Relaxed structures: amorphous Ge31Sb29S25Te15

A learned potential made each cell by melting and quenching, and DFT then relaxed it at 0 K.

A cell of the glass, with its volume free (Ge30S24Sb28Te15), relaxed in r2SCAN+rVV10:
97
Lattice="14.0035 0 0 0 14.0035 0 0 0 14.0035" pbc="T T T"
Ge 11.334 5.175 0.216
Ge 10.025 8.828 0.212
Te 7.449 12.207 0.201
Sb 6.085 4.744 0.285
S 3.278 9.53 0.95
S 13.644 7.516 0.96
Sb 13.081 11.466 0.983
Te 9.052 6.553 1.119
Ge 1.6 0.463 1.234
Ge 2.688 2.678 1.518
S 10.927 3.103 1.49
S 13.311 0.67 1.708
Sb 0.76 4.484 1.736
S 7.756 1.748 2.445
Sb 10.983 10.118 2.398
S 2.503 12.748 2.377
Ge 12.892 2.781 2.577
Sb 5.789 0.298 2.714
Sb 9.855 12.762 2.743
S 3.213 6.564 3.11
S 6.417 10.204 3.114
Sb 2.569 8.972 3.203
Ge 6.913 3.783 3.267
Sb 13.567 8.377 3.292
Te 4.115 2.424 3.669
Sb 9.692 4.456 3.803
S 12.387 6.18 3.766
Ge 7.992 11.399 4.308
S 13.7 11.656 4.446
S 6.751 6.806 4.499
Ge 1.592 12.856 4.451
Ge 11.919 13.194 4.696
S 1.16 4.214 4.944
Sb 9.502 8.298 4.943
S 1.398 0.986 4.998
S 10.139 2.23 5.025
Ge 12.332 2.713 4.995
Ge 2.446 6.012 5.117
Sb 5.598 8.926 5.084
Te 6.707 13.582 5.305
Ge 13.077 5 5.602
S 3.055 11.791 5.769
S 1.341 7.736 6.067
Te 6.853 3.284 6.293
Te 9.687 5.816 6.437
Sb 13.338 0.826 6.501
S 4.13 5.586 6.482
Sb 11.699 9.344 6.465
Ge 6.907 6.007 6.719
Sb 7.873 9.89 6.71
Ge 4.123 13.66 6.744
Sb 10.997 12.09 7.054
Sb 4.177 3.267 7.309
Ge 9.906 2.395 7.685
Ge 13.123 4.935 8.16
Sb 8.856 13.75 8.176
Ge 1.705 7.239 8.284
Te 5.265 11.863 8.502
S 1.348 5.061 8.645
Ge 10.588 8.416 8.657
Te 4.113 8.151 8.832
Te 1.832 13.867 8.864
Sb 12.467 2.439 8.952
Sb 2.617 11.016 9.108
Sb 7.924 8.118 9.167
S 0.145 8.454 9.332
Ge 12.382 6.957 9.415
S 6.364 1.181 9.519
Sb 12.381 12.207 9.66
Ge 4.735 4.16 9.875
Te 8.982 4.264 9.961
Ge 10.866 10.127 10.375
Sb 10.491 0.262 10.492
Sb 8.277 10.638 10.597
Ge 6.745 3.061 10.792
Ge 4.647 6.467 10.841
Ge 2.988 0.546 11.092
Sb 5.524 13.497 11.159
Sb 2.635 3.188 11.269
S 12.026 6.605 11.618
Te 3.521 10.804 11.785
Sb 7.038 6.674 12.176
Ge 11.653 8.755 12.293
Te 10.126 3.474 12.369
Te 2.494 6.452 12.369
Te 1.105 13.516 12.794
Te 13.904 3.659 13.146
Ge 2.133 8.988 13.076
Ge 8.038 9.882 13.143
S 11.547 11.876 13.06
Ge 12.828 1.206 13.327
Sb 7.506 2.365 13.345
S 5.111 1.015 13.499
Ge 4.082 3.066 13.508
S 6.232 8.585 13.507
Ge 13.709 9.298 13.552
Sb 9.893 13.638 13.553

A cell of the glass, with its volume free (Ge32S26Sb30Te15), relaxed in r2SCAN+rVV10:
103
Lattice="14.2803 0 0 0 14.2803 0 0 0 14.2803" pbc="T T T"
S 12.98 13.373 0.108
Sb 5.704 5.585 0.367
S 6.67 10.924 0.586
S 0.059 10.397 0.813
Te 3.225 14.035 0.781
Sb 3.905 3.354 1.009
Te 13.963 3.703 0.951
S 10.732 10.774 1.12
Te 12.245 7.237 1.161
Ge 11.902 0.666 1.278
Ge 2.055 7.124 1.339
Ge 4.445 7.706 1.482
Ge 12.801 11.823 1.876
S 8.65 8.225 2.017
S 10.15 3.93 2.122
S 10.407 13.698 2.432
Sb 1.816 4.717 2.512
Ge 7.261 1.824 2.644
Sb 0.255 8.71 2.639
Ge 7.221 9.914 2.561
Ge 10.802 8.993 2.704
S 4.013 11.039 2.675
Sb 13.406 1.954 3.054
Sb 8.424 5.441 3.106
Ge 5.028 9.18 3.435
Sb 1.35 13.554 3.516
Te 5.653 14.054 3.451
Ge 1.946 10.888 3.636
Ge 9.401 0.976 3.699
S 8.499 11.382 3.663
Ge 11 2.831 3.919
S 7.041 3.501 4.348
Te 12.973 5.708 4.548
Sb 3.413 1.005 4.699
Sb 4.465 5.216 4.814
Te 13.128 10.673 5.105
Ge 7.275 12.616 5.089
Sb 10.335 6.336 5.262
Te 6.739 6.957 5.288
Te 2.392 7.145 5.346
Sb 13.624 13.47 5.617
S 2.778 10.957 5.898
Sb 4.431 8.953 6.075
Te 9.061 14.186 6.05
S 0.453 2.177 6.375
Sb 10.489 3.709 6.397
Ge 7.801 3.328 6.563
Ge 0.407 4.751 6.579
S 9.574 9.671 6.733
S 6.378 11.478 6.811
Ge 0.745 10.689 6.985
Ge 4.002 0.219 7.305
Ge 4.603 4.29 7.439
Ge 7.461 5.686 7.552
S 12.65 8.09 7.746
S 0.563 12.837 7.683
Ge 11.602 10.253 7.82
Ge 2.149 1.881 7.984
Ge 8.237 10.851 8.04
Sb 5.969 2.078 8.082
Ge 13.222 2.189 8.334
S 2.576 4.108 8.409
S 13.225 4.63 8.449
S 5.483 5.999 8.609
Ge 0.17 8.889 8.724
Te 11.191 13.555 8.654
Sb 9.745 6.293 8.922
S 1.453 7.161 9.235
S 7.118 9.278 9.353
S 0.755 1.534 9.72
Te 4.151 11.574 9.757
Ge 9.128 12.391 9.869
S 7.281 13.82 9.854
Sb 9.76 2.44 9.975
S 10.723 9.942 10.056
Ge 0.231 5.37 10.363
Ge 9.1 8.432 10.356
Te 0.042 10.491 10.839
Sb 3.765 14.222 10.88
Sb 8.504 4.789 11.044
Sb 12.643 13.367 11.043
Sb 4.488 3.252 11.104
Te 12.266 6.89 11.146
Ge 6.472 10.889 11.144
Ge 8.097 0.946 11.438
Sb 2.864 9.504 11.45
Te 12.061 2.024 11.657
Sb 4.535 6.014 12.016
Ge 10.417 12.208 12.119
S 5.527 8.939 12.202
Sb 1.605 0.289 12.793
Sb 2.2 3.136 12.886
Sb 6.357 2.242 13.003
Sb 10.476 5.744 13.002
Te 1.832 6.788 13.019
Sb 8.853 8.201 13.035
Ge 10.958 9.972 13.229
Sb 5.396 13.794 13.243
Ge 13.266 8.758 13.289
S 3.029 10.816 13.521
Sb 8.941 13.866 13.596
Sb 10.331 2.08 13.916
Ge 4.862 9.677 14.251

A cell of the glass, with its volume free (Ge30S24Sb28Te15), relaxed in r2SCAN+rVV10:
97
Lattice="13.9356 0 0 0 13.9356 0 0 0 13.9356" pbc="T T T"
Ge 0.403 12.078 0.002
Ge 2.884 7.046 0.443
Ge 7.53 12.47 0.528
Ge 5.536 0.008 1.009
Ge 11.192 0.34 1.013
S 0.678 1.623 0.96
Sb 2.665 9.679 0.99
Sb 13.169 7.452 1.083
Sb 11.95 11.591 1.278
Sb 4.384 3.539 1.443
Te 8.241 10.025 1.364
Sb 11.27 5.322 1.496
Te 6.609 6.747 1.51
Ge 1.941 13.56 1.468
Ge 5.769 9.255 2.18
Ge 4.187 6.056 2.352
Te 9.004 13.698 2.448
Ge 2.047 2.733 2.488
Ge 12.788 1.489 2.646
Te 8.704 3.47 2.585
Ge 5.108 1.431 3.04
S 1.021 4.642 2.955
Sb 9.892 10.825 3.548
Te 13.138 12.877 3.55
Te 1.284 8.209 3.701
Te 10.885 7.955 3.844
Sb 2.722 0.607 4.021
Sb 8.108 5.924 3.972
S 3.163 11.545 4.006
Sb 12.826 4.539 4.507
Ge 3.678 7.323 4.496
Sb 7.241 2.041 4.607
S 6.577 12.521 4.748
S 7.325 8.686 5.083
Te 5.919 4.514 5.179
Ge 1.111 10.962 5.246
Ge 4.775 11.395 5.54
Ge 0.235 6.629 5.576
Ge 5.2 8.944 5.839
Sb 2.7 3.15 6.027
Te 9.988 13.9 6.044
Ge 2.518 5.857 6.139
Te 13.871 2.763 6.418
Ge 10.675 7.432 6.524
Sb 10.254 4.771 6.619
S 0.867 13.034 6.567
Sb 8.948 9.742 6.724
Ge 7.842 12.391 6.745
S 2.24 9.912 7.23
S 4.353 12.797 7.263
Sb 11.903 12.26 7.443
S 6.16 1.899 7.497
Sb 13.101 8.107 7.468
Ge 2.331 12.026 7.868
Ge 6.87 4.218 8.147
Ge 5.245 8.173 8.192
Ge 7.273 0.228 8.618
Sb 3.127 6.591 8.623
Sb 3.349 2.139 8.712
S 7.119 6.978 8.704
Sb 13.889 5.659 8.87
S 12.622 0.081 9.021
S 9.969 11.643 9
Sb 11.401 4.118 9.095
Ge 8.315 8.858 9.226
Ge 4.574 4.475 9.271
Sb 9.351 1.86 9.504
Sb 4.886 10.251 9.838
S 10.432 8.184 9.918
S 13.238 10.496 10.033
S 2.088 12.532 10.035
Ge 13.805 12.669 10.342
Te 1.16 2.685 10.434
Ge 7.37 3.34 10.485
Ge 11.037 10.308 10.461
Te 5.583 13.445 10.615
Sb 2.637 8.656 10.793
Te 13.722 6.885 11.42
S 10.388 0.887 11.51
Sb 7.129 9.609 11.527
S 4.366 4.817 11.578
Ge 5.702 1.894 11.699
Ge 10.941 5.499 11.679
Sb 8.224 12.304 11.777
Te 8.251 5.049 12.21
Sb 4.656 7.297 12.383
S 13.628 13.563 12.355
Sb 3.134 2.712 12.5
S 10.455 10.871 12.488
S 1.364 10.255 12.918
Sb 9.801 2.236 13.446
S 11.845 3.853 13.358
Sb 0.879 5.437 13.634
S 6.736 1.54 13.695
Te 10.583 7.524 13.764
S 3.633 13.658 13.765
S 4.937 9.839 13.891

A cell of the glass, with its volume free (Ge32S26Sb30Te15), relaxed in r2SCAN+rVV10:
103
Lattice="14.3569 0 0 0 14.3569 0 0 0 14.3569" pbc="T T T"
Ge 11.298 12.442 0.17
Sb 8.685 13.116 0.192
Te 14.294 6.484 0.271
S 3.457 9.52 0.35
S 4.865 12.878 0.422
Sb 13.832 3.701 0.513
S 0.05 10.311 0.457
Sb 12.723 0.272 0.773
Sb 7.76 10.401 0.852
Te 5.106 5.296 1.064
Ge 0.881 12.553 1.094
Te 10.383 1.774 1.466
Ge 7.633 4.882 1.717
Sb 11.774 10.329 1.81
S 9.077 6.553 1.887
Ge 1.591 9.241 2.026
Te 2.126 1.094 2.187
Ge 11.83 3.76 2.325
S 9.458 10.085 2.619
Sb 4.236 13.338 2.829
S 5.893 0.886 2.856
S 1.717 11.404 2.945
Te 6.063 10.762 3.186
Te 12.864 7.19 3.281
Ge 4.281 4.555 3.433
S 7.69 3.523 3.457
Te 1.69 4.819 3.478
Ge 10.599 5.676 3.517
Sb 8.761 14.085 3.648
Sb 13.165 14.164 3.619
S 11.003 13.078 4.198
Ge 4.916 2.278 4.364
Te 12.936 2.485 4.383
S 5.075 6.394 4.472
Ge 7.525 12.054 4.953
Te 2.671 1.103 5.201
Ge 8.522 4.765 5.406
Sb 9.27 8.079 5.404
Ge 11.998 8.39 5.401
Sb 3.019 7.055 5.61
Sb 13.271 10.708 5.751
Ge 8.504 1.17 5.927
S 9.889 2.922 6.016
Sb 1.252 3.525 5.997
Te 4.539 9.432 6.128
S 5.777 12.959 6.068
Ge 6.371 2.345 6.349
Ge 8.939 10.565 6.362
S 12.767 6.895 6.914
S 6.77 4.408 6.977
Sb 11.074 12 7.076
Te 13.606 0.245 7.171
Te 3.121 4.98 7.582
S 9.255 7.083 7.698
S 2.129 12.471 7.833
S 8.781 14.178 7.76
S 5.302 1.365 8.114
Ge 6.604 13.329 8.212
Ge 13.775 10.393 8.364
S 7.87 10.878 8.392
Ge 11.934 1.919 8.535
Ge 11.338 7.646 8.465
Sb 3.716 9.804 8.752
Ge 0.096 12.756 8.813
S 13.566 3.608 8.899
Sb 1.146 8.424 8.98
Sb 8.914 2.544 9.248
Sb 5.393 7.435 9.247
Sb 11.304 10.137 9.362
Sb 3.663 13.412 9.549
S 2.486 1.292 9.803
Ge 7.341 9.225 9.849
Ge 6.365 2.084 10.054
Sb 8.731 5.205 10.127
S 12.247 6.637 10.272
S 11.963 0.588 10.465
Ge 14.097 3.556 11.045
S 1.283 5.254 11.057
Sb 4.756 3.876 11.333
Ge 0.054 13.302 11.297
Ge 0.919 1.299 11.421
Ge 1.304 9.336 11.467
Ge 8.93 8.122 11.599
Sb 2.318 11.858 11.631
Sb 8.534 13.188 11.647
Sb 5.92 0.043 11.729
Sb 9.976 1.373 11.718
Te 6.021 10.626 11.723
Ge 10.659 6.051 11.756
Ge 5.158 8.153 11.795
Sb 12.199 11.939 12.007
Ge 7.038 5.016 12.109
Sb 11.971 3.753 12.686
Ge 13.511 9.714 12.752
Ge 2.947 8.106 12.916
S 7.019 7.213 12.954
S 9.701 9.723 13.039
Sb 2.206 5.464 13.319
Te 2.53 1.056 13.564
Sb 5.265 2.173 13.641
Te 8.313 3.527 13.882
Sb 11.529 8.296 13.997
Ge 2.958 11.846 14.201

A cell of the glass, with its volume free (Ge30S24Sb28Te15), relaxed in r2SCAN+rVV10:
97
Lattice="13.9604 0 0 0 13.9604 0 0 0 13.9604" pbc="T T T"
Ge 1.389 3.764 0.244
Ge 8.721 13.023 0.213
Sb 13.162 9.147 0.329
Ge 6.924 3.895 0.533
Sb 11.16 5.261 0.649
Te 12.523 12.123 0.579
S 3.943 1.998 0.894
Sb 2.996 13.682 1.036
Ge 5.716 10.499 1.13
S 9.314 0.974 1.322
Ge 6.2 1.674 1.439
Sb 10.823 8.016 1.61
Te 13.283 1.807 1.787
S 8.314 5.077 1.807
Sb 8.307 10.893 1.776
Sb 1.93 10.056 2.277
Sb 11.038 0.423 2.99
Sb 12.37 4.175 3.131
Te 1.407 5.739 3.31
Sb 2.495 2.355 3.501
Ge 8.186 3.408 3.518
Te 4.495 10.315 3.483
S 5.25 5.315 3.622
S 7.847 8.041 3.634
Ge 5.913 0.499 3.69
Te 0.398 12.026 3.737
Sb 3.387 13.548 3.927
Ge 0.935 8.259 4.015
S 10.468 2.667 4.079
Sb 10.962 10.617 4.443
Te 7.862 12.865 4.469
Ge 4.57 3.482 4.838
Ge 6.909 6.343 4.758
S 6.23 2.06 5.322
Ge 12.736 8.758 5.27
S 8.461 4.896 5.396
Ge 8.747 9.306 5.373
S 11.711 6.757 5.556
Te 0.899 2.23 5.89
S 11.596 0.273 6.14
Sb 1.257 5.28 6.238
Te 2.451 8.213 6.205
Ge 6.848 10.878 6.156
S 6.161 7.443 6.573
Sb 0.6 11.993 6.691
Ge 3.49 11.413 6.831
Ge 3.714 4.432 6.897
Sb 9.757 7.343 6.987
Sb 11.446 11.931 7.035
Sb 9.916 1.672 7.326
Te 4.541 13.908 7.428
Sb 0.178 9.274 7.522
Sb 12.183 3.613 7.623
Ge 5.42 5.812 7.929
Te 8.481 11.911 8.068
S 11.055 8.98 8.416
Sb 1.925 1.041 8.455
Sb 7.166 3.957 8.924
Ge 3.353 3.256 9.01
S 3.566 10.833 9.148
S 13.36 2.042 9.176
S 10.349 0.655 9.512
Te 4.031 7.204 9.642
Ge 9.358 9.907 9.636
Te 10.989 5.263 9.695
S 0.787 6.011 9.657
Sb 7.655 7.921 9.829
Ge 4.415 12.795 9.834
S 5.344 2.544 9.866
Te 13.614 12.262 9.887
Ge 2.692 5.105 10.559
Ge 1.101 10.043 10.624
Ge 9.921 2.591 10.784
Sb 6.87 13.395 10.785
S 3.083 0.19 11.03
Ge 13.186 5.364 11.128
Ge 13.318 2.964 11.271
Sb 5.709 9.368 11.392
Ge 7.405 4.824 11.472
Te 12.497 8.912 11.596
Sb 9.223 6.767 11.937
S 7.377 11.257 11.906
Ge 10.193 10.249 11.978
S 1.313 2.485 12.199
Sb 1.032 13.129 12.252
S 11.567 2.261 12.437
Sb 10.75 12.786 12.419
S 2.046 10.968 12.568
S 8.06 2.987 12.675
Ge 3.142 5.222 13.047
Ge 5.594 5.373 13.025
Ge 6.583 0.122 13.455
Sb 13.771 6.004 13.675
Te 2.981 7.767 13.747
Ge 8.983 8.888 13.823
Sb 5.928 7.905 13.895
S 4.916 12.509 13.942

A cell of the glass, with its volume free (Ge32S26Sb30Te15), relaxed in r2SCAN+rVV10:
103
Lattice="14.2978 0 0 0 14.2978 0 0 0 14.2978" pbc="T T T"
Ge 1.932 8.885 0.141
Sb 4.105 4.625 0.358
Ge 12.863 5.906 0.361
S 7.133 12.702 0.645
Te 6.372 2.964 0.846
Ge 11.305 9.402 0.791
Te 8.613 7.158 1.004
Ge 0.124 10.362 1.047
Te 10.832 4.192 1.2
Ge 5.083 13.272 1.271
S 2.775 1.468 1.644
S 3.922 11.389 1.786
Sb 0.204 12.903 2.058
S 0.127 3.943 2.252
S 13.134 8.932 2.252
S 10.169 13.273 2.332
Sb 6.574 8.594 2.358
Sb 2.56 7.474 2.466
Ge 12.441 2.65 2.84
Sb 5.096 6.158 2.794
Ge 7.968 12.244 2.928
Sb 5.159 0.972 3.102
Ge 9.362 1.179 3.125
Ge 1.613 2.582 3.174
Ge 2.341 11.801 3.445
Ge 10.862 5.729 3.484
Sb 12.007 11.935 3.495
S 9.443 9.814 3.833
S 7.368 0.131 3.961
Sb 0.285 6.498 4.033
Te 8.396 4.669 4.095
Ge 2.674 9.432 4.28
S 0.587 1.039 4.415
S 3.101 3.644 4.435
S 12.071 4.044 4.818
Te 4.022 13.223 4.957
S 10.097 0.97 5.354
S 0.988 8.498 5.51
Sb 5.101 9.436 5.468
Ge 9.177 8.786 5.706
Sb 12.453 13.828 5.692
Sb 5.264 6.507 5.808
Ge 7.984 6.571 5.886
Sb 1.304 4.56 5.994
S 11.351 7.981 6.004
Ge 10.268 3.185 6.14
Ge 12.724 10.018 6.067
Ge 2.089 0.511 6.18
Te 5.925 3.245 6.604
Te 0.742 12.463 6.571
Sb 7.381 12.189 6.886
Te 10.963 11.901 7.17
S 13.463 5.955 7.595
S 4.252 10.091 7.689
Sb 3.202 5.803 7.831
Ge 8.307 9.855 7.813
Te 12.535 2.046 7.95
S 8.851 6.024 7.874
Ge 1.475 2.276 8.281
Ge 11.815 7.497 8.291
Sb 1.568 9.347 8.314
S 13.288 9.424 8.332
Ge 7.946 3.89 8.469
Sb 4.97 12.517 8.498
Sb 8.877 13.791 8.706
Sb 4.13 3.247 8.761
Ge 13.053 4.384 9.107
Sb 6.27 8.558 9.337
Ge 14.193 12.793 9.263
Te 6.473 0.863 9.628
Sb 10.205 9.876 9.718
S 0.77 3.932 10.004
S 6.383 4.872 10.02
Sb 1.927 7.068 10.102
Te 1.641 0.386 10.278
Te 1.696 11.126 10.45
Ge 12.006 1.464 10.511
Sb 9.697 2.748 10.769
Sb 6.037 11.053 10.757
S 11.713 13.597 10.915
Sb 11.276 5.245 10.994
Sb 8.739 12.005 11.014
Sb 8.472 7.872 11.087
Ge 4.213 7.838 11.239
Sb 14.186 2.187 12.009
Ge 13.223 8.288 12.045
Sb 7.557 5.259 12.113
Ge 7.191 14.286 12.104
S 3.631 2.856 12.505
S 13.067 4.704 12.572
Sb 3.823 10.023 12.858
Ge 5.448 1.54 13.043
Ge 5.338 6.471 13.058
Te 13.028 10.783 13.144
S 0.802 7.392 13.198
Ge 10.983 13.493 13.175
Te 9.228 1.402 13.259
Sb 8.247 9.387 13.468
Ge 2.2 1.201 13.632
S 11.458 7.501 13.574
S 4.13 13.918 13.568
Ge 5.752 8.7 14.13
Te 12.966 0.668 14.261
